Relaxed crystal structures

Y3InO6 (R3), no spin, relaxed in r2SCAN:
{"group": "R3", "cell": {"a": 14.873, "c": 9.077}, "sites": [["In", "3a", 0, 0, 0], ["In", "9b", 0.8965, 0.8263, 0.3444], ["Y", "9b", 0.104, 0.1754, 0.6356], ["Y", "9b", 0.0012, 0.5017, -0.0112], ["Y", "9b", 0.7732, 0.0119, 0.9718], ["Y", "9b", 0.2269, 0.9872, 0.0127], ["O", "9b", 0.919, 0.0714, 0.1117], ["O", "9b", 0.0799, 0.9304, 0.8783], ["O", "9b", 0.1742, 0.6047, 0.0449], ["O", "9b", 0.8314, 0.3991, 0.9281], ["O", "9b", 0.5213, 0.9974, 0.7388], ["O", "9b", 0.4804, 0.006, 0.2368], ["O", "9b", 0.3964, 0.3329, 0.0658], ["O", "9b", 0.6018, 0.6666, 0.9198]]}

Y3InO6 (Pcca), no spin, relaxed in r2SCAN:
{"group": "Pcca", "cell": {"a": 10.51, "b": 10.52, "c": 10.49}, "sites": [["In", "4a", 0, 0, 0], ["In", "4e", 0.25, 0.5, 0.2186], ["Y", "4b", 0, 0.5, 0], ["Y", "4d", 0.25, 0, 0.285], ["Y", "4c", 0, 0.2819, 0.25], ["Y", "4c", 0, 0.7842, 0.25], ["Y", "8f", 0.2818, 0.2499, 0.0018], ["O", "8f", 0.1385, 0.9056, 0.1297], ["O", "8f", 0.1278, 0.1395, 0.9061], ["O", "8f", 0.9048, 0.1286, 0.137], ["O", "8f", 0.6447, 0.4031, 0.6323], ["O", "8f", 0.6294, 0.6396, 0.4009], ["O", "8f", 0.398, 0.6288, 0.6448]]}

InPO4 (Cmcm), relaxed in r2SCANh:
{"group": "Cmcm", "cell": {"a": 5.32, "b": 8.012, "c": 6.795}, "sites": [["In", "4a", 0, 0, 0], ["P", "4c", 0, 0.3527, 0.25], ["O", "8g", 0.239, 0.4661, 0.25], ["O", "8f", 0, 0.2532, 0.0613]]}
